Relaxed structures: P63/mmc YSF(0001) on Pnma SnSe(100)

4 cells of YSF(0001) on 3 of SnSe(100), with [1-210] along [010]; the film is strained by +2.1% and −0.9% in the plane and −0.3% along its normal. The learned potential PET-MAD placed the film on the substrate, for up to three pairs of terminations. DFT then relaxed up to 6 Å on each side of the interface, with the rest of the substrate held and the rest of the film rigid, and the same atoms of each slab alone.

The interface (24 F, 24 S, 24 Se, 24 Sn and 24 Y atoms), relaxed in r2SCAN+rVV10:
120
Lattice="4.1122 0 0 0 13.8242 0 0 0 61.44" pbc="T T F"
Sn 3.068 4.126 6.65
Sn 3.068 8.734 6.65
Sn 3.068 13.342 6.65
Se 1.012 2.27 6.955
Se 1.012 6.878 6.955
Se 1.012 11.486 6.955
Se 3.067 4.575 9.352
Se 3.067 9.184 9.352
Se 3.067 13.792 9.352
Sn 1.01 1.81 9.654
Sn 1.01 6.418 9.654
Sn 1.01 11.026 9.654
Sn 3.084 2.869 12.414
Sn 3.084 7.477 12.414
Sn 3.084 12.085 12.414
Se 1.028 0.089 12.749
Se 1.028 4.697 12.749
Se 1.028 9.305 12.749
Se 3.084 2.393 15.139
Se 3.084 7.001 15.139
Se 3.084 11.609 15.139
Sn 1.028 0.565 15.474
Sn 1.028 5.173 15.474
Sn 1.028 9.781 15.474
Sn 3.084 4.043 18.157
Sn 3.084 8.651 18.157
Sn 3.084 13.259 18.157
Se 1.028 2.216 18.492
Se 1.028 6.824 18.492
Se 1.028 11.432 18.492
Se 3.084 4.519 20.882
Se 3.084 9.128 20.882
Se 3.084 13.736 20.882
Sn 1.028 1.739 21.217
Sn 1.028 6.347 21.217
Sn 1.028 10.955 21.217
Sn 3.072 7.419 23.902
Sn 3.073 12.037 23.884
Sn 3.087 2.793 24.09
Se 1.021 0.073 24.169
Se 1.015 9.249 24.178
Se 1.027 4.628 24.351
Se 3.072 6.987 26.634
Se 3.051 11.521 26.572
Se 3.091 2.246 26.835
Sn 1.042 0.307 26.875
Sn 0.992 9.575 26.944
Sn 1.018 5.162 27.015
F 3.036 9.641 29.027
F 0.937 11.795 29.277
F 2.883 13.756 29.409
F 1.143 2.288 29.505
Y 2.994 11.541 29.759
Y 3.236 1.905 30.107
S 0.366 0.419 32.138
S 2.551 3.678 32.053
S 0.441 7.27 32.149
S 2.455 10.813 32.251
Y 0.456 5.009 33.479
Y 2.495 8.32 33.522
Y 0.395 11.858 33.716
Y 2.455 1.54 33.752
S 2.511 6.01 35.001
S 0.43 9.533 35.041
S 0.409 2.694 35.06
S 2.453 13.028 35.079
F 0.42 0.339 37.784
F 2.477 1.476 37.782
Y 0.421 2.636 37.783
F 2.477 3.795 37.784
F 0.42 4.932 37.782
Y 2.477 6.092 37.783
F 0.42 7.251 37.784
F 2.477 8.389 37.782
Y 0.421 9.548 37.783
F 2.477 10.707 37.784
F 0.42 11.845 37.782
Y 2.477 13.004 37.783
S 0.421 2.615 40.517
S 2.477 6.071 40.517
S 0.421 9.527 40.517
S 2.477 12.983 40.517
Y 2.477 1.481 41.949
Y 0.421 4.937 41.949
Y 2.477 8.393 41.949
Y 0.421 11.849 41.949
S 0.42 0.347 43.382
S 2.477 3.803 43.382
S 0.42 7.259 43.382
S 2.477 10.716 43.382
Y 0.421 0.319 46.115
F 2.477 1.479 46.116
F 0.421 2.616 46.113
Y 2.478 3.775 46.115
F 0.421 4.935 46.116
F 2.477 6.072 46.113
Y 0.421 7.231 46.115
F 2.477 8.391 46.116
F 0.421 9.528 46.113
Y 2.478 10.687 46.115
F 0.421 11.847 46.116
F 2.477 12.984 46.113
S 0.42 0.345 48.848
S 2.477 3.801 48.848
S 0.42 7.257 48.848
S 2.477 10.713 48.848
Y 2.474 1.465 50.159
Y 2.474 8.377 50.159
Y 0.429 4.941 50.404
Y 0.429 11.853 50.404
S 0.412 2.517 51.767
S 2.499 6.166 51.764
S 0.412 9.429 51.767
S 2.499 13.078 51.764
Y 2.889 1.314 53.803
Y 2.889 8.226 53.803
F 0.804 0.733 54.41
F 0.804 7.645 54.41
F 2.733 3.048 54.735
F 2.733 9.96 54.735

The strained slab of P63/mmc YSF(0001) alone (24 F, 24 S and 24 Y atoms), relaxed in r2SCAN+rVV10:
72
Lattice="4.1122 0 0 0 13.8242 0 0 0 40.32" pbc="T T F"
F 2.516 11.086 6.882
F 2.47 7.624 8.142
Y 2.477 9.832 8.402
F 0.402 5.341 8.544
F 0.42 9.397 8.569
Y 2.458 5.835 9.293
S 0.395 0.285 11.05
S 0.399 7.087 11.004
S 2.457 10.6 11.02
S 2.454 3.838 11.074
Y 2.452 1.342 12.386
Y 0.399 11.866 12.419
Y 2.454 8.37 12.556
Y 0.397 4.803 12.651
S 0.395 2.494 13.938
S 0.398 9.468 13.911
S 2.454 12.884 13.918
S 2.453 6.05 13.958
F 0.388 0.27 16.67
F 2.444 1.407 16.668
Y 0.388 2.567 16.669
F 2.444 3.726 16.67
F 0.388 4.863 16.668
Y 2.445 6.023 16.669
F 0.388 7.182 16.67
F 2.444 8.319 16.668
Y 0.388 9.479 16.669
F 2.444 10.638 16.67
F 0.388 11.775 16.668
Y 2.445 12.935 16.669
S 0.388 2.546 19.402
S 2.444 6.002 19.402
S 0.388 9.458 19.402
S 2.444 12.914 19.402
Y 2.444 1.412 20.835
Y 0.388 4.868 20.835
Y 2.444 8.324 20.835
Y 0.388 11.78 20.835
S 0.388 0.278 22.268
S 2.444 3.734 22.268
S 0.388 7.19 22.268
S 2.444 10.646 22.268
Y 0.389 0.25 25.001
F 2.445 1.41 25.002
F 0.389 2.547 24.999
Y 2.445 3.706 25.001
F 0.389 4.866 25.002
F 2.445 6.003 24.999
Y 0.389 7.162 25.001
F 2.445 8.322 25.002
F 0.389 9.459 24.999
Y 2.445 10.618 25.001
F 0.389 11.778 25.002
F 2.445 12.915 24.999
S 0.388 0.276 27.734
S 2.444 3.732 27.734
S 0.388 7.188 27.734
S 2.444 10.644 27.734
Y 2.441 1.396 29.045
Y 2.441 8.308 29.045
Y 0.396 4.871 29.29
Y 0.396 11.784 29.29
S 0.38 2.447 30.653
S 2.467 6.097 30.65
S 0.38 9.36 30.653
S 2.467 13.009 30.65
Y 2.857 1.245 32.689
Y 2.857 8.157 32.689
F 0.771 0.664 33.296
F 0.771 7.576 33.296
F 2.7 2.979 33.62
F 2.7 9.891 33.62
